Relaxed structures from a DFT study of Cu on Ga's site at the As core of the 90° Shockley partial in GaAs (F-43m)

They can include metastable forms and reference structures, such as a clean host or a free molecule. Learned potentials proposed many of the starting structures, and made any amorphous part.

The defect in the dipole's cell (As288CuGa287, charge -3, net moment 1 μB), relaxed in r2SCAN:
576
Lattice="19.6274 -19.6999 0.0151 21.968 19.6999 -0.0305 0 0 16.0337" pbc="T T T"
Ga 22.716 -15.995 0.008
As 22.622 -13.537 0.007
Ga 17.99 -12.714 0.008
As 10.977 -10.253 0.015
As 17.964 -10.252 0.008
As 24.879 -10.231 0.003
Ga 20.283 -9.436 0.007
As 20.317 -6.979 0.01
As 27.206 -6.981 0.005
Ga 22.634 -6.153 0.008
Ga 29.509 -6.165 0.022
Ga 8.594 -6.114 0.014
Ga 15.698 -6.14 0.001
As 8.501 -3.656 0.015
As 15.826 -3.683 -0.002
As 22.747 -3.7 0.011
As 29.566 -3.729 0.025
Ga 3.809 -2.864 0.01
Ga 18.187 -2.87 0.005
Ga 25.065 -2.861 0.008
As 18.524 -0.427 0.005
Ga 1.107 0.415 0.018
Ga 20.849 0.415 -0.006
As 28.187 2.815 0.003
As 35.432 2.828 0.009
As 21.148 2.864 0.004
As 14.36 3.002 -0.006
Ga 16.645 3.749 0.004
Ga 23.49 3.691 0.007
Ga 37.731 3.702 -0.019
As 30.599 6.087 0.015
As 16.714 6.184 0.008
As 23.592 6.153 0.002
Ga 32.927 6.949 -0.004
Ga 19.011 6.987 0.001
Ga 25.928 6.965 0.008
As 12.133 9.42 -0.012
As 19.027 9.434 0.001
As 25.951 9.432 -0.002
Ga 14.429 10.221 0.026
Ga 21.325 10.261 -0.007
Ga 28.278 10.257 0.005
As 21.282 12.717 -0.014
As 28.246 12.725 -0.011
Ga 16.683 13.472 -0.014
Ga 23.584 13.542 -0.016
As 23.475 15.998 -0.027
Ga 18.842 16.8 -0.025
As 3.45 -0.413 0.076
Ga 7.908 0.402 0.056
Ga 30.616 3.577 0.119
As 14.399 12.655 0.066
Ga 31.867 -2.916 0.181
Ga 13.885 0.62 0.273
As 32.307 -0.543 0.749
Ga 11.641 0.614 1.304
As 34.689 -0.612 1.702
Ga 12.175 -6.049 1.942
As 12.237 -3.565 1.852
As 10.969 2.936 1.897
Ga 8.704 7.023 1.947
As 16.974 -16.82 2.004
Ga 19.273 -15.989 2.012
As 19.165 -13.535 2.01
As 26.046 -13.501 1.989
Ga 14.459 -12.742 2.01
Ga 21.469 -12.715 2.009
As 14.465 -10.257 2.006
As 21.436 -10.261 2.008
As 28.308 -10.249 1.991
Ga 30.617 -9.487 2.003
Ga 9.815 -9.391 2.024
Ga 16.795 -9.432 2.014
Ga 23.737 -9.43 2.01
As 30.605 -7.067 2.01
As 16.836 -6.964 2.021
As 23.765 -6.983 2.01
As 9.827 -6.895 2.013
Ga 19.172 -6.153 2.017
Ga 26.071 -6.164 2.005
As 5.025 -3.668 2.022
As 19.295 -3.695 2.026
As 26.159 -3.722 2.002
Ga 35.082 -3.012 1.992
Ga 21.633 -2.862 2.015
Ga 28.451 -2.87 2.007
Ga 14.681 -2.808 1.982
As 28.84 -0.472 1.957
As 21.921 -0.414 2.018
Ga 17.497 0.407 2.039
Ga 24.269 0.415 1.983
Ga 39.279 0.425 1.972
As 4.236 2.875 1.997
As 17.72 2.865 2.009
As 24.64 2.863 2.006
Ga 34.067 3.571 1.996
Ga 20.028 3.69 2.011
Ga 27.034 3.652 2.009
Ga 6.49 3.759 1.96
Ga 13.213 3.824 1.972
As 20.135 6.148 2.006
As 27.095 6.133 2.008
As 34.106 6.082 1.986
As 13.271 6.242 2.003
Ga 29.45 6.931 2.03
Ga 15.578 6.987 2.011
Ga 22.447 6.978 2.006
As 15.583 9.42 2.022
As 22.477 9.44 2
As 29.464 9.428 2.007
Ga 17.873 10.242 2.006
Ga 24.793 10.267 2
As 17.832 12.686 2
As 24.763 12.73 1.992
Ga 20.115 13.524 1.991
Ga 27.08 13.57 1.997
As 20.007 15.975 1.977
Ga 22.283 16.815 1.976
As 21.968 19.272 1.983
Ga 32.881 -6.25 2.106
Ga 7.344 -2.788 2.062
As 15.205 -0.399 2.064
Ga 4.649 0.426 2.063
As 31.735 2.666 2.099
As 32.824 -3.83 2.217
As 7.033 -0.334 2.202
Cu 30.99 0.395 2.456
As 11.751 -0.358 3.634
Ga 35.663 0.396 3.81
Ga 11.188 -2.747 3.913
As 38.072 -0.427 3.905
Ga 27.674 0.358 3.884
Ga 9.857 3.809 3.926
As 9.847 6.239 3.943
As 20.436 -16.824 4.014
Ga 22.726 -15.993 4.019
As 15.669 -13.548 4.007
As 22.617 -13.542 4.014
Ga 17.987 -12.724 4.012
Ga 24.907 -12.716 4.009
As 10.979 -10.261 4.022
As 17.967 -10.262 4.012
As 24.866 -10.272 4.01
Ga 27.161 -9.464 4.001
Ga 13.299 -9.388 4.002
Ga 20.285 -9.442 4.013
As 20.324 -6.985 4.015
As 27.16 -7.037 4.009
As 13.32 -6.897 3.983
Ga 29.468 -6.3 4.012
Ga 22.639 -6.152 4.012
Ga 15.675 -6.109 4.023
Ga 8.672 -6 4.024
As 29.448 -3.898 3.991
As 36.231 -3.766 4.009
As 22.757 -3.701 4.014
As 15.771 -3.643 4.036
As 8.698 -3.49 4.029
Ga 3.784 -2.876 4.015
Ga 18.154 -2.852 4.028
Ga 25.077 -2.872 4.002
As 3.447 -0.42 4.016
As 25.342 -0.426 3.996
Ga 1.129 0.42 3.994
As 28.175 2.802 4.024
As 14.285 2.871 3.96
As 21.156 2.867 4.016
As 35.397 2.85 3.961
As 7.573 3.003 3.99
Ga 16.584 3.68 4.006
Ga 23.498 3.695 4.007
Ga 37.724 3.686 3.966
As 16.685 6.134 4.012
As 23.603 6.161 4.008
Ga 32.931 6.938 3.992
Ga 12.138 7.026 4.005
Ga 18.988 6.957 4.008
Ga 25.939 6.981 4.005
As 19.015 9.409 4.004
As 12.129 9.45 4.01
As 25.973 9.456 4.002
Ga 14.439 10.207 4.031
Ga 21.313 10.246 4.004
Ga 28.305 10.299 4.003
As 21.274 12.702 3.995
As 28.307 12.787 3.995
Ga 16.684 13.49 4.008
Ga 23.574 13.53 3.993
As 23.458 15.985 3.982
Ga 18.842 16.824 3.968
As 18.5 -0.408 4.094
Ga 14.05 0.398 4.051
Ga 20.846 0.416 4.051
Ga 30.62 3.564 4.053
As 30.599 6.08 4.058
As 14.418 12.631 4.059
Ga 31.642 -2.958 4.233
Ga 8.07 0.614 4.29
As 31.112 -0.566 4.657
Ga 10.308 0.605 5.328
As 28.859 -0.619 5.791
As 34.782 -0.478 5.886
Ga 39.243 0.414 5.914
As 10.94 2.928 5.907
As 16.951 -16.827 6.004
Ga 19.259 -16 6.015
As 19.157 -13.542 6.019
As 26.044 -13.499 6.027
Ga 14.494 -12.712 6.011
Ga 21.463 -12.723 6.02
As 21.43 -10.267 6.02
As 28.31 -10.253 6.005
As 14.48 -10.239 6.003
Ga 30.612 -9.468 6.031
Ga 9.816 -9.394 6.024
Ga 16.809 -9.427 6.015
Ga 23.732 -9.438 6.013
As 16.851 -6.966 6.012
As 23.757 -6.991 6.019
As 30.603 -7.045 6.037
As 9.825 -6.9 6.027
Ga 19.186 -6.153 6.018
Ga 26.064 -6.191 6.016
Ga 12.171 -6.051 6.007
As 26.13 -3.751 6.02
As 5 -3.699 6.011
As 19.315 -3.698 6.018
As 12.224 -3.563 6.007
Ga 28.435 -3.012 5.99
Ga 21.656 -2.865 6.021
Ga 35.068 -2.936 5.993
Ga 7.304 -2.809 6.012
As 21.983 -0.419 6.034
Ga 24.314 0.425 6.017
As 4.232 2.88 6.012
As 17.696 2.863 6.019
As 24.635 2.874 6.017
Ga 13.232 3.719 5.973
Ga 20.019 3.683 6.015
Ga 27.009 3.674 5.991
Ga 34.218 3.661 6.013
Ga 6.496 3.761 6.019
As 20.128 6.143 6.014
As 27.087 6.147 6.014
As 34.148 6.138 5.997
As 13.257 6.167 5.994
Ga 8.709 7.012 5.965
Ga 15.559 6.958 6.015
Ga 22.444 6.97 6.009
Ga 29.432 6.965 6.027
As 15.577 9.397 6.028
As 22.473 9.431 6.007
As 29.457 9.449 6.016
Ga 17.871 10.221 6.007
Ga 24.79 10.253 6.005
As 17.84 12.665 5.999
As 24.753 12.714 5.997
Ga 20.115 13.529 5.995
Ga 27.067 13.546 5.993
As 20.007 15.986 5.975
Ga 22.286 16.826 5.983
As 21.976 19.286 5.961
Ga 32.901 -6.278 6.076
As 32.858 -3.856 6.13
Ga 14.635 -2.78 6.062
As 6.751 -0.398 6.094
Ga 4.471 0.416 6.054
Ga 17.313 0.418 6.087
As 31.905 2.792 6.115
As 14.919 -0.33 6.205
Ga 32.507 0.369 6.379
As 10.198 -0.384 7.637
Ga 10.811 -2.772 7.913
Ga 27.925 0.387 7.926
Ga 35.915 0.374 7.859
Ga 9.871 3.778 7.927
As 20.427 -16.825 8.022
Ga 22.717 -15.994 8.025
As 15.674 -13.537 8.021
As 22.622 -13.536 8.024
Ga 17.992 -12.714 8.025
Ga 24.904 -12.672 8.018
As 10.979 -10.257 8.032
As 17.966 -10.251 8.024
As 24.88 -10.231 8.02
Ga 13.309 -9.419 8.011
Ga 20.286 -9.433 8.025
Ga 27.185 -9.424 8.009
As 20.325 -6.975 8.028
As 27.206 -6.981 8.023
As 13.351 -6.943 7.99
Ga 29.514 -6.185 8.04
Ga 8.594 -6.115 8.032
Ga 15.7 -6.14 8.019
Ga 22.645 -6.147 8.027
As 36.231 -3.796 7.979
As 8.5 -3.657 8.033
As 15.828 -3.683 8.016
As 22.77 -3.69 8.03
As 29.565 -3.737 8.037
Ga 3.808 -2.864 8.027
Ga 18.19 -2.869 8.026
Ga 25.098 -2.86 8.027
As 18.532 -0.425 8.027
As 25.509 -0.42 7.967
As 38.224 -0.439 7.954
Ga 1.106 0.415 8.032
Ga 20.86 0.415 8.019
As 28.195 2.841 7.989
As 35.438 2.817 8.004
As 7.628 2.883 7.999
As 21.151 2.866 8.022
As 14.359 3.003 8.011
Ga 23.492 3.695 8.02
Ga 37.742 3.699 7.995
Ga 16.643 3.751 8.022
As 30.602 6.099 8.031
As 9.841 6.211 7.964
As 16.713 6.186 8.024
As 23.591 6.155 8.019
Ga 32.937 6.946 8.004
Ga 12.139 6.99 7.996
Ga 19.009 6.989 8.018
Ga 25.927 6.962 8.02
As 12.132 9.418 8.007
As 19.026 9.435 8.017
As 25.952 9.43 8.015
Ga 14.435 10.2 8.033
Ga 21.324 10.262 8.01
Ga 28.277 10.257 8.022
As 21.282 12.718 8.002
As 28.246 12.725 8.008
Ga 16.687 13.466 7.996
Ga 23.583 13.542 8.001
As 23.474 15.998 7.989
Ga 18.847 16.797 7.982
As 3.449 -0.413 8.092
Ga 7.908 0.402 8.074
Ga 30.604 3.604 8.065
As 14.41 12.629 8.062
Ga 31.886 -3.021 8.196
Ga 13.881 0.622 8.292
As 32.454 -0.635 8.659
Ga 11.639 0.615 9.323
As 34.727 -0.627 9.748
As 12.236 -3.566 9.869
As 10.967 2.936 9.914
As 16.977 -16.82 10.02
Ga 19.277 -15.988 10.028
As 19.167 -13.533 10.027
As 26.046 -13.5 10.007
Ga 14.463 -12.751 10.028
Ga 21.472 -12.712 10.026
As 14.464 -10.264 10.023
As 21.441 -10.256 10.026
As 28.306 -10.25 10.01
Ga 30.615 -9.489 10.024
Ga 9.816 -9.395 10.042
Ga 16.796 -9.435 10.031
Ga 23.744 -9.423 10.028
As 30.603 -7.067 10.037
As 16.839 -6.965 10.037
As 23.777 -6.972 10.029
As 9.826 -6.898 10.03
Ga 19.177 -6.151 10.034
Ga 26.086 -6.153 10.028
Ga 12.174 -6.05 9.959
As 5.024 -3.668 10.039
As 19.307 -3.692 10.041
As 26.19 -3.701 10.032
Ga 35.117 -3.042 10.004
Ga 21.651 -2.858 10.032
Ga 14.68 -2.808 9.998
As 28.821 -0.453 10.016
As 21.979 -0.411 10.02
Ga 24.352 0.414 9.985
Ga 39.271 0.424 9.978
As 4.237 2.875 10.014
As 17.72 2.868 10.026
As 24.651 2.866 10.017
Ga 27.038 3.646 10.031
Ga 34.144 3.558 10.011
Ga 20.029 3.694 10.028
Ga 6.49 3.759 9.977
Ga 13.211 3.824 9.989
As 27.097 6.126 10.021
As 34.1 6.068 10.004
As 13.271 6.242 10.021
As 20.133 6.151 10.023
Ga 8.703 7.022 9.965
Ga 15.578 6.986 10.029
Ga 22.446 6.979 10.023
As 15.583 9.418 10.04
As 22.476 9.44 10.017
As 29.464 9.425 10.025
Ga 17.872 10.241 10.022
Ga 24.793 10.265 10.017
As 17.832 12.686 10.015
As 24.762 12.729 10.009
Ga 20.115 13.523 10.007
Ga 27.078 13.57 10.014
As 20.005 15.975 9.991
Ga 22.282 16.815 9.991
As 21.961 19.273 9.995
Ga 32.903 -6.319 10.107
Ga 28.51 -2.906 10.056
Ga 7.343 -2.788 10.079
As 15.204 -0.398 10.079
Ga 4.649 0.426 10.079
Ga 17.495 0.41 10.054
As 31.712 2.777 10.123
Ga 29.447 6.929 10.05
As 32.88 -3.908 10.202
As 7.032 -0.334 10.219
Ga 31.125 0.375 10.415
As 11.75 -0.358 11.651
Ga 11.187 -2.748 11.929
As 38.088 -0.431 11.924
Ga 35.69 0.395 11.886
Ga 9.856 3.809 11.943
As 20.438 -16.823 12.03
Ga 22.727 -15.991 12.036
As 15.67 -13.55 12.028
As 22.619 -13.54 12.031
Ga 17.989 -12.723 12.03
Ga 24.91 -12.711 12.026
As 10.979 -10.268 12.039
As 17.969 -10.261 12.03
As 24.87 -10.265 12.029
Ga 27.166 -9.454 12.02
Ga 13.299 -9.392 12.02
Ga 20.288 -9.439 12.03
As 20.33 -6.982 12.031
As 27.169 -7.023 12.033
As 13.319 -6.9 11.999
Ga 29.474 -6.27 12.041
Ga 15.676 -6.11 12.038
Ga 22.646 -6.147 12.032
Ga 8.671 -6.001 12.04
As 36.237 -3.771 12.039
As 22.772 -3.695 12.031
As 15.772 -3.643 12.049
As 8.697 -3.491 12.045
Ga 3.782 -2.876 12.031
Ga 18.156 -2.851 12.039
Ga 25.096 -2.866 12.04
As 3.445 -0.42 12.03
As 25.385 -0.42 12.021
Ga 1.126 0.421 12.006
Ga 20.864 0.415 12.047
As 35.406 2.844 12.003
As 14.285 2.872 11.976
As 21.162 2.867 12.028
As 7.572 3.003 12.007
Ga 16.583 3.683 12.023
Ga 23.506 3.691 12.028
Ga 37.736 3.686 11.988
As 16.684 6.138 12.032
As 9.846 6.239 11.961
As 23.604 6.157 12.022
Ga 32.937 6.93 12.022
Ga 12.138 7.026 12.022
Ga 18.987 6.959 12.026
Ga 25.941 6.973 12.025
As 12.13 9.45 12.029
As 19.013 9.411 12.022
As 25.974 9.45 12.017
Ga 21.312 10.247 12.021
Ga 28.304 10.298 12.021
As 21.272 12.703 12.012
As 28.305 12.786 12.01
Ga 16.686 13.484 12.027
Ga 23.572 13.53 12.009
As 23.455 15.985 11.998
Ga 18.848 16.817 11.989
As 29.493 -3.86 12.057
As 18.512 -0.408 12.097
Ga 14.049 0.398 12.066
Ga 27.73 0.358 12.058
As 28.164 2.813 12.062
As 30.599 6.081 12.08
Ga 14.442 10.2 12.053
As 14.422 12.621 12.088
Ga 31.749 -3.023 12.194
Ga 30.587 3.579 12.152
Ga 8.07 0.614 12.306
As 31.352 -0.659 12.608
Ga 10.307 0.605 13.345
Ga 39.253 0.415 13.94
As 10.94 2.928 13.924
As 16.953 -16.827 14.028
Ga 19.261 -16 14.032
As 19.158 -13.541 14.036
As 26.044 -13.498 14.044
Ga 14.491 -12.716 14.033
Ga 21.465 -12.72 14.037
As 21.432 -10.264 14.037
As 28.311 -10.25 14.022
As 14.478 -10.242 14.02
Ga 30.612 -9.461 14.048
Ga 9.816 -9.395 14.042
Ga 16.808 -9.429 14.032
Ga 23.735 -9.431 14.031
As 16.849 -6.967 14.027
As 23.763 -6.984 14.038
As 9.825 -6.9 14.041
Ga 19.183 -6.154 14.033
Ga 26.07 -6.169 14.039
Ga 12.171 -6.051 14.023
As 4.999 -3.699 14.027
As 19.31 -3.7 14.029
As 26.158 -3.73 14.049
As 12.224 -3.563 14.021
Ga 21.65 -2.867 14.033
Ga 28.453 -2.905 14.041
Ga 35.076 -2.937 14.029
Ga 7.303 -2.809 14.028
As 28.916 -0.526 13.974
As 34.829 -0.48 13.952
As 21.971 -0.421 14.038
Ga 24.299 0.421 14.034
As 4.232 2.88 14.029
As 17.698 2.862 14.033
As 24.636 2.871 14.038
Ga 13.232 3.718 13.99
Ga 20.021 3.68 14.028
Ga 6.496 3.762 14.036
As 20.129 6.142 14.029
As 27.086 6.147 14.036
As 34.144 6.131 14.025
As 13.258 6.167 14.011
Ga 8.709 7.014 13.982
Ga 15.558 6.963 14.037
Ga 22.445 6.967 14.027
As 22.473 9.429 14.023
As 29.457 9.448 14.031
Ga 17.87 10.222 14.027
Ga 24.79 10.251 14.021
As 17.838 12.666 14.022
As 24.752 12.713 14.012
Ga 20.114 13.529 14.014
Ga 27.067 13.546 14.009
As 20.006 15.986 14.001
Ga 22.285 16.825 14.002
As 21.982 19.285 13.977
As 30.604 -7.039 14.058
Ga 32.901 -6.267 14.102
Ga 14.636 -2.78 14.076
As 6.75 -0.398 14.11
Ga 4.469 0.416 14.069
Ga 17.318 0.417 14.094
Ga 27.014 3.673 14.058
Ga 34.204 3.652 14.052
Ga 29.431 6.963 14.062
As 15.575 9.402 14.057
As 32.864 -3.85 14.174
As 14.923 -0.33 14.217
As 31.894 2.769 14.158
Ga 32.559 0.352 14.457
As 10.198 -0.383 15.654
Ga 10.812 -2.772 15.929
Ga 35.946 0.39 15.913
Ga 9.872 3.779 15.944
As 20.427 -16.825 16.04
As 15.674 -13.534 16.041
Ga 24.903 -12.672 16.035
Ga 13.307 -9.418 16.028
Ga 27.184 -9.421 16.025
As 13.35 -6.942 16.005
As 36.226 -3.794 16.017
As 25.396 -0.424 16.022
As 38.245 -0.436 15.982
Ga 27.785 0.353 15.993
As 7.629 2.884 16.016
As 9.841 6.212 15.98
Ga 12.14 6.992 16.011
